Relaxed structures from a DFT study of an interstitial N2 molecule in amorphous Ga-Zn oxide (Ga:Zn = 5:1)

They can include metastable forms and reference structures, such as a clean host or a free molecule. Learned potentials proposed many of the starting structures, and made any amorphous part.

A periodic cell (Ga60N2O102Zn12), relaxed in r2SCAN:
176
Lattice="12.8299 0 0 0 12.8299 0 0 0 12.8299" pbc="T T T"
O 10.046 12.334 0
Ga 5.471 3.695 0.082
O 10.081 4.686 0.145
Ga 1.138 7.621 0.082
O 9.49 8.531 0.071
O 12.142 6.651 0.268
O 0.109 4.057 0.395
Ga 5.52 6.99 0.403
O 3.094 3.34 0.562
Ga 11.182 8.225 0.562
O 3.732 0.719 0.674
O 0.086 11.683 0.67
Ga 0.261 2.268 0.808
O 4.811 5.282 0.803
Ga 8.529 4.1 0.926
O 11.418 1.532 0.959
O 4.114 7.994 0.959
Ga 7.17 1.305 1.131
Ga 2.98 5.121 1.126
Ga 3.775 11.828 1.077
O 5.539 11.185 1.19
O 8.805 2.288 1.319
Ga 11.63 5.079 1.262
Ga 8.824 11.431 1.253
O 5.815 2.504 1.428
Ga 8.383 8.311 1.49
O 2.803 10.334 1.516
Ga 11.524 12.555 1.47
O 6.813 7.322 1.635
Ga 3.211 1.967 1.814
Zn 0.838 10.041 1.778
O 1.494 8.01 1.938
O 7.602 12.65 2.106
O 1.388 1.735 2.224
O 7.987 9.988 2.201
O 7.723 4.563 2.439
O 11.238 8.738 2.358
O 10.314 11.489 2.429
Zn 10.265 2.188 2.649
O 9.097 6.938 2.584
Zn 3.522 8.748 2.628
O 11.124 3.894 2.702
O 2.23 5.225 2.801
Ga 6.541 11.058 2.832
O 12.128 6.144 2.921
Zn 6.125 3.506 3.116
Ga 7.314 6.237 3.145
Ga 1.081 6.686 3.14
O 12.064 0.498 3.291
O 3.84 2.604 3.4
Ga 10.605 7.418 3.495
O 12.789 10.467 3.484
O 4.428 12.479 3.465
O 5.321 9.861 3.722
Ga 10.937 10.236 3.65
Ga 0.92 0.964 3.896
O 5.81 5.218 3.894
O 6.408 1.831 4.133
O 9.501 1.14 4.174
Zn 2.38 3.83 4.176
O 2.732 9.783 4.232
Ga 11.527 4.795 4.283
Ga 4.668 1.234 4.362
O 4.158 7.442 4.435
Ga 7.766 0.677 4.54
O 7.155 11.754 4.538
O 7.211 7.445 4.604
O 10.005 8.906 4.589
Ga 4.094 11.05 4.558
Ga 11.012 0.307 4.809
Ga 1.152 10.717 4.78
O 1.839 12.422 4.759
O 1.313 2.425 4.933
O 1.303 7.192 4.857
N 8.274 4.601 4.987
O 10.59 6.256 4.975
Ga 5.698 8.55 5.049
Ga 4.664 5.8 5.139
N 8.256 3.558 5.317
O 10.892 11.393 5.35
O 0.293 4.749 5.369
O 10.882 3.437 5.463
Ga 2.677 8.325 5.545
Ga 8.506 8.444 5.577
O 3.529 4.446 5.68
O 12.312 0.961 5.945
Ga 12.674 2.924 5.945
O 3.994 1.463 6.094
O 7.033 9.453 6.053
O 1.255 9.683 6.275
O 4.182 11.492 6.336
Ga 7.202 11.392 6.402
O 7.498 0.508 6.469
Ga 1.093 6.002 6.527
O 4.374 8.876 6.472
Zn 2.733 12.816 6.588
Ga 10.798 6.731 6.714
Ga 4.266 3.142 6.753
O 5.328 6.177 6.92
O 6.151 3.345 7.044
O 2.52 7.131 7.024
O 9.413 7.859 7.092
O 12.54 7.217 7.224
O 8.792 10.743 7.207
Ga 10.521 11.246 7.175
Ga 10.331 3.665 7.268
Ga 7.36 1.967 7.55
O 8.313 5.471 7.624
Ga 0.197 8.956 7.551
O 11.993 2.76 7.702
Ga 6.601 5.085 7.71
Ga 12.528 0.701 7.838
Ga 4.615 10.274 7.819
O 1.222 12.354 7.765
O 10.872 5.31 7.891
Ga 4.157 7.306 7.909
O 9.075 2.515 7.957
O 1.228 4.738 7.999
O 11.495 9.901 8.036
O 6.358 10.914 8.09
O 10.897 12.753 8.164
Ga 7.78 9.724 8.476
O 3.843 3.396 8.55
Ga 8.918 6.778 8.809
O 7.42 7.967 9.007
O 4.561 8.743 9.003
O 1.261 9.243 9.018
Ga 1.668 11.023 9.003
O 3.503 11.309 9.037
Ga 2.646 4.784 9.148
O 6.472 1.674 9.225
Zn 9.918 1.271 9.297
Zn 0.132 3.394 9.27
Zn 12.034 6.233 9.346
O 3.531 6.335 9.431
O 0.167 1.427 9.513
O 6.263 4.675 9.523
O 10.55 7.522 9.526
Ga 5.327 3.091 9.64
Ga 10.637 9.32 9.634
O 8.954 10.026 9.861
Zn 2.208 7.737 10.031
O 8.772 12.749 10.119
Zn 5.906 8.188 10.291
O 8.959 5.491 10.384
O 3.04 0.936 10.502
O 11.95 4.532 10.549
O 0.721 6.55 10.456
Ga 7.122 0.543 10.585
O 1.914 3.86 10.642
Ga 4 12.179 10.608
Ga 1.184 0.601 10.729
O 0.952 11.607 10.657
O 9.986 2.478 10.862
O 5.818 12.117 10.911
Ga 7.24 5.353 10.966
O 11.127 10.538 10.968
Ga 10.212 4.277 11.118
Ga 9.373 11.339 11.206
O 4.709 3.011 11.358
O 6.218 6.735 11.545
Ga 0.69 5.057 11.631
Ga 2.883 2.511 11.67
O 2.248 8.603 11.751
O 5.442 9.278 11.838
Ga 12.686 10.767 11.916
O 3.56 11.208 12.082
O 7.496 1.251 12.186
O 1.227 1.66 12.203
Ga 6.189 10.866 12.301
Zn 9.648 1.434 12.435
O 7.216 4.194 12.396
O 7.993 10.947 12.419
Ga 3.659 9.376 12.571
O 1.982 5.96 12.71
O 12.725 9.139 12.803

A periodic cell (Ga60N2O102Zn12), relaxed in HSE06:
176
Lattice="12.8299 0 0 0 12.8299 0 0 0 12.8299" pbc="T T T"
O 10.04 12.332 0.002
Ga 5.47 3.691 0.084
Ga 1.138 7.614 0.089
O 9.499 8.523 0.088
O 10.079 4.686 0.15
O 12.143 6.651 0.28
O 0.098 4.049 0.386
Ga 5.519 6.975 0.406
O 3.089 3.326 0.56
Ga 11.189 8.223 0.574
O 3.732 0.704 0.69
O 0.07 11.679 0.663
Ga 0.255 2.26 0.796
O 4.794 5.276 0.79
Ga 8.527 4.102 0.93
O 11.419 1.522 0.961
O 4.137 8.01 0.951
Ga 7.176 1.31 1.131
Ga 2.968 5.103 1.122
Ga 3.777 11.814 1.067
O 5.538 11.181 1.188
O 8.806 2.293 1.321
Ga 11.632 5.074 1.264
Ga 8.819 11.431 1.251
O 5.829 2.513 1.43
Ga 8.381 8.312 1.493
O 2.797 10.334 1.51
Ga 11.516 12.55 1.467
O 6.822 7.307 1.624
Ga 3.192 1.953 1.81
Zn 0.834 10.042 1.772
O 1.503 7.996 1.939
O 7.596 12.646 2.089
O 1.374 1.719 2.209
O 7.978 9.991 2.191
O 11.248 8.732 2.367
O 10.313 11.479 2.422
O 7.744 4.572 2.451
O 9.092 6.955 2.598
Zn 3.51 8.752 2.614
Zn 10.266 2.192 2.652
O 11.13 3.898 2.707
O 2.225 5.212 2.795
Ga 6.542 11.065 2.833
O 12.131 6.142 2.92
Zn 6.153 3.508 3.121
Ga 7.313 6.243 3.145
Ga 1.083 6.673 3.138
O 12.053 0.497 3.292
O 3.826 2.581 3.391
Ga 10.605 7.421 3.498
O 12.791 10.468 3.483
O 4.432 12.475 3.488
Ga 10.941 10.236 3.648
O 5.331 9.868 3.729
Ga 0.909 0.962 3.885
O 5.819 5.221 3.894
O 6.406 1.834 4.144
O 9.497 1.138 4.183
Zn 2.397 3.819 4.179
O 2.742 9.784 4.233
Ga 11.533 4.8 4.285
Ga 4.668 1.235 4.361
O 4.168 7.438 4.442
O 7.156 11.771 4.539
Ga 7.765 0.689 4.563
O 7.207 7.447 4.606
O 10.001 8.911 4.582
Ga 4.106 11.042 4.568
Ga 11.01 0.306 4.809
Ga 1.161 10.713 4.769
O 1.82 12.424 4.756
O 1.286 2.431 4.908
O 1.317 7.179 4.851
N 8.281 4.616 5.008
O 10.607 6.264 4.974
Ga 5.701 8.554 5.047
Ga 4.678 5.8 5.141
N 8.252 3.577 5.325
O 0.288 4.751 5.379
O 10.888 11.396 5.35
O 10.883 3.446 5.465
Ga 2.683 8.318 5.535
Ga 8.507 8.442 5.569
O 3.556 4.434 5.671
O 12.302 0.965 5.949
Ga 12.667 2.925 5.939
O 7.043 9.462 6.038
O 3.992 1.47 6.091
O 1.243 9.67 6.254
O 4.169 11.483 6.342
Ga 7.211 11.391 6.395
O 7.493 0.513 6.479
Ga 1.087 6.008 6.528
O 4.377 8.877 6.463
Zn 2.73 12.814 6.576
Ga 10.796 6.73 6.715
Ga 4.277 3.139 6.759
O 5.324 6.17 6.928
O 2.522 7.131 7.013
O 6.155 3.344 7.066
O 9.41 7.854 7.079
O 12.536 7.221 7.219
O 8.795 10.753 7.206
Ga 10.525 11.247 7.174
Ga 10.343 3.659 7.27
Ga 0.197 8.959 7.541
Ga 7.364 1.967 7.564
O 8.295 5.489 7.647
O 11.998 2.762 7.696
Ga 6.593 5.086 7.729
Ga 12.533 0.694 7.834
Ga 4.618 10.27 7.816
O 1.225 12.348 7.768
O 10.861 5.309 7.886
Ga 4.149 7.305 7.902
O 9.079 2.516 7.953
O 1.234 4.742 7.998
O 11.495 9.9 8.032
O 6.36 10.91 8.074
O 10.906 12.75 8.163
Ga 7.786 9.739 8.473
O 3.852 3.401 8.553
Ga 8.91 6.792 8.813
O 7.435 7.992 9.016
O 4.573 8.736 8.984
O 1.261 9.25 9.001
Ga 1.673 11.025 9.007
O 3.506 11.299 9.046
Ga 2.647 4.783 9.145
O 6.478 1.68 9.237
Zn 9.918 1.272 9.298
Zn 0.137 3.397 9.263
Zn 12.011 6.233 9.36
O 3.514 6.341 9.419
O 0.188 1.428 9.495
O 6.262 4.674 9.539
O 10.539 7.533 9.517
Ga 5.329 3.093 9.648
Ga 10.635 9.329 9.627
O 8.963 10.047 9.85
Zn 2.183 7.732 10.033
O 8.773 12.758 10.135
Zn 5.909 8.19 10.289
O 8.959 5.495 10.397
O 3.041 0.929 10.512
O 11.945 4.529 10.547
O 0.704 6.545 10.464
Ga 7.122 0.547 10.594
O 1.917 3.864 10.639
Ga 4.003 12.174 10.611
Ga 1.188 0.601 10.72
O 0.945 11.611 10.655
O 9.993 2.482 10.867
O 5.817 12.128 10.923
Ga 7.242 5.357 10.976
O 11.126 10.532 10.97
Ga 10.21 4.278 11.126
Ga 9.375 11.341 11.208
O 4.705 3.011 11.361
O 6.218 6.738 11.55
Ga 0.685 5.053 11.627
Ga 2.879 2.513 11.664
O 2.253 8.584 11.758
O 5.438 9.297 11.816
Ga 12.681 10.764 11.915
O 3.559 11.201 12.078
O 7.494 1.26 12.189
O 1.224 1.66 12.192
Ga 6.193 10.868 12.303
Zn 9.646 1.434 12.436
O 7.21 4.207 12.409
O 7.995 10.945 12.415
Ga 3.666 9.369 12.556
O 1.967 5.948 12.717
O 12.729 9.138 12.806
